Relaxed surfaces of WSc2B6 (P63/mmc)

Miller indices refer to the conventional cell with roughly a = 5.3 Å, c = 6.8 Å. A slab's termination, or an adsorbate's site, needn't be the most stable one. Unless it was free, the lattice is the bulk crystal's, which may come from another functional.

A (11-22) slab (60 B, 20 Sc and 10 W atoms), relaxed in r2SCAN:
90
Lattice="8.6163 0 0 0 9.2396 0 0 0 23.9795" pbc="T T F"
B 2.18 1.591 7.546
B 6.488 3.029 7.546
B 6.605 0.077 7.586
B 2.297 4.543 7.586
B 6.517 6.154 7.61
B 2.209 7.705 7.61
Sc 4.009 0.043 7.66
Sc 8.318 4.577 7.66
Sc 4.032 6.125 7.665
Sc 8.341 7.734 7.665
B 1.596 0.027 8.044
W 8.281 1.556 7.995
W 3.973 3.064 7.995
B 5.904 4.593 8.044
B 5.887 1.547 8.073
B 1.579 3.073 8.073
B 1.653 6.154 8.107
B 5.961 7.706 8.107
B 4.792 4.634 9.531
B 0.472 6.154 9.489
B 4.78 7.705 9.489
B 0.483 9.225 9.531
B 4.752 1.524 9.552
B 0.444 3.096 9.552
Sc 2.325 1.537 9.922
Sc 6.633 3.083 9.922
Sc 2.336 4.627 9.925
W 6.656 6.157 9.915
W 2.348 7.702 9.915
Sc 6.644 9.233 9.925
B 8.516 1.535 10.247
B 4.208 3.084 10.247
B 8.516 4.639 10.209
B 4.236 6.173 10.197
B 8.544 7.687 10.197
B 4.208 9.22 10.209
B 7.426 4.628 11.637
B 3.113 6.169 11.635
B 7.421 7.691 11.635
B 3.117 9.231 11.637
B 7.416 1.536 11.655
B 3.108 3.084 11.655
Sc 0.683 0.003 11.99
W 4.991 1.536 11.99
W 0.683 3.083 11.99
Sc 4.991 4.616 11.99
Sc 0.683 6.15 11.99
Sc 4.991 7.709 11.99
B 2.565 1.536 12.325
B 6.873 3.084 12.325
B 2.556 4.628 12.342
B 6.868 6.169 12.344
B 2.56 7.691 12.344
B 6.864 9.231 12.342
B 1.466 1.535 13.732
B 5.774 3.084 13.732
B 1.466 4.639 13.77
B 5.746 6.173 13.782
B 1.438 7.687 13.782
B 5.774 9.22 13.77
Sc 7.656 1.537 14.057
Sc 3.348 3.083 14.057
Sc 7.646 4.627 14.055
W 3.325 6.157 14.064
W 7.633 7.702 14.064
Sc 3.338 9.233 14.055
B 5.229 1.524 14.427
B 0.921 3.096 14.427
B 5.19 4.634 14.448
B 0.882 9.225 14.448
B 0.893 6.154 14.49
B 5.201 7.705 14.49
B 8.386 0.027 15.936
B 4.094 1.547 15.906
B 8.402 3.073 15.906
B 4.078 4.593 15.936
B 8.329 6.154 15.872
B 4.021 7.706 15.872
W 1.701 1.556 15.984
W 6.009 3.064 15.984
Sc 5.972 0.043 16.32
Sc 1.664 4.577 16.32
Sc 5.949 6.125 16.314
Sc 1.641 7.734 16.314
B 3.376 0.077 16.394
B 7.802 1.591 16.434
B 3.494 3.029 16.434
B 7.685 4.543 16.394
B 3.464 6.154 16.369
B 7.772 7.705 16.369

A (10-11) slab (72 B, 24 Sc and 12 W atoms), relaxed in r2SCAN:
108
Lattice="5.3345 0 0 0 16.3861 0 0 0 26.346" pbc="T T F"
Sc 2.667 14.066 7.676
B 1.901 16.323 7.665
B 3.434 16.323 7.665
Sc 0 5.997 7.805
B 0.856 3.857 8.231
B 4.478 3.857 8.231
B 1.802 11.946 8.197
B 3.532 11.946 8.197
Sc 0 1.476 8.28
Sc 2.667 9.595 8.308
B 0.851 15.477 8.609
B 4.484 15.477 8.609
B 1.803 7.351 8.796
B 3.531 7.351 8.796
W 2.667 5.13 9.133
W 0 13.173 9.085
B 0.878 10.938 9.245
B 4.456 10.938 9.245
B 1.783 2.848 9.302
B 3.551 2.848 9.302
W 2.667 0.625 9.687
W 0 8.674 9.717
B 1.784 14.667 9.949
B 3.55 14.667 9.949
B 0.883 6.482 10.019
B 4.451 6.482 10.019
Sc 0 4.214 10.408
Sc 2.667 12.368 10.355
B 0.89 1.937 10.594
B 4.445 1.937 10.594
B 1.779 10.088 10.582
B 3.555 10.088 10.582
Sc 0 16.054 10.901
Sc 2.667 7.851 10.975
B 0.89 13.784 11.222
B 4.445 13.784 11.222
B 1.78 5.59 11.301
B 3.555 5.59 11.301
Sc 0 11.49 11.522
Sc 2.667 3.324 11.592
B 1.773 1.072 11.9
B 3.561 1.072 11.9
B 0.891 9.236 11.876
B 4.444 9.236 11.876
Sc 2.667 15.184 12.209
Sc 0 6.982 12.264
B 1.776 12.923 12.519
B 3.558 12.923 12.519
B 0.89 4.72 12.581
B 4.444 4.72 12.581
W 2.667 10.648 12.829
W 0 2.43 12.884
B 0.886 0.189 13.173
B 4.449 0.189 13.173
B 1.779 8.382 13.173
B 3.556 8.382 13.173
W 2.667 6.117 13.517
W 0 14.335 13.462
B 1.776 3.841 13.827
B 3.558 3.841 13.827
B 0.89 12.044 13.765
B 4.444 12.044 13.765
Sc 2.667 1.58 14.136
Sc 0 9.783 14.082
B 1.773 15.693 14.446
B 3.561 15.693 14.446
B 0.891 7.528 14.47
B 4.444 7.528 14.47
Sc 0 5.275 14.824
Sc 2.667 13.441 14.754
B 1.78 11.174 15.045
B 3.555 11.174 15.045
B 0.89 2.98 15.124
B 4.445 2.98 15.124
Sc 0 0.71 15.445
Sc 2.667 8.913 15.371
B 1.779 6.677 15.764
B 3.555 6.677 15.764
B 0.89 14.827 15.752
B 4.445 14.827 15.752
Sc 0 12.55 15.938
Sc 2.667 4.396 15.99
B 0.883 10.283 16.327
B 4.451 10.283 16.327
B 1.784 2.097 16.397
B 3.55 2.097 16.397
W 0 8.09 16.629
W 2.667 16.14 16.659
B 1.783 13.916 17.044
B 3.551 13.916 17.044
B 0.878 5.827 17.101
B 4.456 5.827 17.101
W 2.667 11.634 17.213
W 0 3.592 17.261
B 1.803 9.413 17.55
B 3.531 9.413 17.55
B 0.851 1.288 17.737
B 4.484 1.288 17.737
Sc 2.667 7.169 18.038
B 1.802 4.818 18.149
B 3.532 4.818 18.149
B 0.856 12.907 18.115
B 4.478 12.907 18.115
Sc 0 15.289 18.066
Sc 0 10.767 18.541
B 1.901 0.442 18.681
B 3.434 0.442 18.681
Sc 2.667 2.698 18.67

A (10-12) slab (48 B, 16 Sc and 8 W atoms), relaxed in r2SCAN:
72
Lattice="5.3345 0 0 0 11.4522 0 0 0 25.8181" pbc="T T F"
Sc 0 1.032 7.478
B 0.864 3.284 8.057
B 4.471 3.284 8.057
B 1.84 9.174 8.074
B 3.495 9.174 8.074
Sc 0 5.492 8.251
W 2.667 11.17 8.607
B 1.792 1.998 8.736
B 3.542 1.998 8.736
B 0.882 7.79 8.762
B 4.453 7.79 8.762
W 2.667 4.196 9.284
Sc 0 9.981 9.276
B 1.777 6.481 9.574
B 3.558 6.481 9.574
B 0.886 0.757 9.733
B 4.448 0.757 9.733
Sc 0 2.977 10.236
Sc 2.667 8.687 10.232
B 0.884 5.277 10.57
B 4.451 5.277 10.57
B 1.772 10.966 10.682
B 3.563 10.966 10.682
Sc 2.667 1.75 11.079
W 0 7.49 11.076
B 1.781 4.005 11.503
B 3.554 4.005 11.503
B 0.883 9.722 11.577
B 4.451 9.722 11.577
Sc 2.667 6.238 11.947
W 0 0.511 12.027
B 0.891 2.757 12.453
B 4.444 2.757 12.453
B 1.776 8.478 12.47
B 3.558 8.478 12.47
Sc 0 5.001 12.876
Sc 2.667 10.72 12.942
B 0.891 7.243 13.348
B 4.443 7.243 13.348
B 1.777 1.511 13.365
B 3.558 1.511 13.365
W 2.667 3.758 13.791
Sc 0 9.483 13.871
B 1.784 5.998 14.241
B 3.551 5.998 14.241
B 0.886 0.263 14.315
B 4.448 0.263 14.315
Sc 0 2.518 14.74
W 2.667 8.231 14.742
B 0.895 4.755 15.137
B 4.439 4.755 15.137
B 1.784 10.444 15.248
B 3.551 10.444 15.248
Sc 2.667 1.292 15.582
Sc 0 7.034 15.586
B 1.781 3.511 16.085
B 3.554 3.511 16.085
B 0.891 9.239 16.245
B 4.444 9.239 16.245
W 0 0.072 16.534
Sc 2.667 5.74 16.543
B 0.875 2.27 17.082
B 4.46 2.27 17.082
B 1.786 7.931 17.057
B 3.549 7.931 17.057
W 0 4.551 17.211
Sc 2.667 10.229 17.567
B 0.828 6.547 17.744
B 4.507 6.547 17.744
B 1.804 0.984 17.761
B 3.531 0.984 17.761
Sc 2.667 3.236 18.34

A (30-34) slab (108 B, 36 Sc and 18 W atoms), relaxed in r2SCAN:
162
Lattice="5.3345 0 0 0 27.4505 0 0 0 24.0124" pbc="T T F"
Sc 0 17.44 7.329
Sc 0 22.055 7.308
Sc 0 3.864 7.392
Sc 0 26.686 7.353
B 0.862 19.833 7.531
B 4.472 19.833 7.531
B 0.812 24.359 7.539
B 4.523 24.359 7.539
B 0.811 1.552 7.591
B 4.523 1.552 7.591
B 0.806 6.268 7.641
B 4.528 6.268 7.641
B 0.813 10.697 7.609
B 4.521 10.697 7.609
B 0.846 15.172 7.553
B 4.489 15.172 7.553
W 0 8.448 7.809
W 0 12.906 7.805
B 1.79 18.676 8.425
B 3.545 18.676 8.425
B 1.792 23.261 8.409
B 3.542 23.261 8.409
B 1.758 0.498 8.539
B 3.577 0.498 8.539
Sc 2.667 2.75 8.522
Sc 2.667 11.893 8.536
B 1.791 14.145 8.528
B 3.544 14.145 8.528
Sc 2.667 25.563 8.452
B 1.787 5.092 8.577
B 3.547 5.092 8.577
Sc 2.667 7.367 8.571
B 1.783 9.604 8.575
B 3.552 9.604 8.575
W 2.667 16.388 8.636
W 2.667 20.928 8.567
B 0.883 22.271 9.619
B 4.451 22.271 9.619
B 0.891 4.009 9.713
B 4.443 4.009 9.713
B 0.887 17.656 9.654
B 4.447 17.656 9.654
Sc 0 19.941 9.719
W 0 24.56 9.738
B 0.882 26.865 9.651
B 4.452 26.865 9.651
W 0 1.724 9.803
B 0.901 8.582 9.843
B 4.433 8.582 9.843
B 0.901 13.103 9.808
B 4.433 13.103 9.808
Sc 0 15.382 9.787
Sc 0 6.286 9.867
Sc 0 10.837 9.881
Sc 2.667 0.652 10.834
B 1.778 16.638 10.826
B 3.556 16.638 10.826
Sc 2.667 18.906 10.77
B 1.783 21.211 10.768
B 3.552 21.211 10.768
Sc 2.667 23.494 10.761
B 1.778 25.79 10.765
B 3.556 25.79 10.765
B 1.781 2.952 10.85
B 3.553 2.952 10.85
W 2.667 5.248 10.901
W 2.667 9.804 10.933
B 1.793 12.077 10.941
B 3.542 12.077 10.941
Sc 2.667 14.355 10.891
B 1.789 7.527 10.95
B 3.546 7.527 10.95
W 0 17.903 11.949
B 0.89 20.175 11.919
B 4.444 20.175 11.919
Sc 0 22.47 11.911
B 0.897 24.759 11.925
B 4.437 24.759 11.925
B 0.893 1.894 12.006
B 4.442 1.894 12.006
Sc 0 4.189 12.035
B 0.893 15.619 12.006
B 4.442 15.619 12.006
Sc 0 27.049 11.978
B 0.897 6.479 12.088
B 4.437 6.479 12.088
Sc 0 8.768 12.101
B 0.89 11.063 12.093
B 4.444 11.063 12.093
W 0 13.335 12.063
Sc 2.667 16.883 13.121
B 1.793 19.161 13.072
B 3.542 19.161 13.072
W 2.667 21.434 13.079
B 1.789 23.71 13.062
B 3.546 23.71 13.062
W 2.667 25.99 13.111
B 1.781 0.836 13.162
B 3.553 0.836 13.162
Sc 2.667 3.135 13.179
B 1.778 5.447 13.247
B 3.556 5.447 13.247
B 1.783 10.027 13.244
B 3.552 10.027 13.244
Sc 2.667 12.332 13.242
B 1.778 14.6 13.186
B 3.556 14.6 13.186
Sc 2.667 7.744 13.252
Sc 0 20.4 14.131
Sc 0 24.952 14.145
W 0 2.064 14.21
Sc 0 15.855 14.225
B 0.901 18.135 14.204
B 4.433 18.135 14.204
B 0.901 22.656 14.169
B 4.433 22.656 14.169
W 0 6.678 14.275
Sc 0 11.297 14.293
B 0.891 27.229 14.299
B 4.443 27.229 14.299
B 0.882 4.373 14.362
B 4.452 4.373 14.362
B 0.883 8.967 14.394
B 4.451 8.967 14.394
B 0.887 13.582 14.359
B 4.447 13.582 14.359
W 2.667 10.309 15.446
W 2.667 14.85 15.376
B 1.783 21.634 15.437
B 3.552 21.634 15.437
Sc 2.667 23.871 15.442
B 1.787 26.146 15.436
B 3.547 26.146 15.436
Sc 2.667 1.037 15.49
B 1.758 3.289 15.474
B 3.577 3.289 15.474
B 1.791 17.093 15.485
B 3.544 17.093 15.485
Sc 2.667 19.345 15.476
Sc 2.667 5.675 15.561
B 1.792 7.976 15.604
B 3.542 7.976 15.604
B 1.79 12.562 15.587
B 3.545 12.562 15.587
W 0 18.332 16.208
W 0 22.79 16.203
B 0.811 2.235 16.422
B 4.523 2.235 16.422
B 0.813 20.541 16.404
B 4.521 20.541 16.404
B 0.806 24.97 16.371
B 4.528 24.97 16.371
B 0.812 6.878 16.473
B 4.523 6.878 16.473
B 0.862 11.405 16.482
B 4.472 11.405 16.482
B 0.846 16.066 16.459
B 4.489 16.066 16.459
Sc 0 27.374 16.621
Sc 0 4.552 16.66
Sc 0 9.183 16.704
Sc 0 13.797 16.684
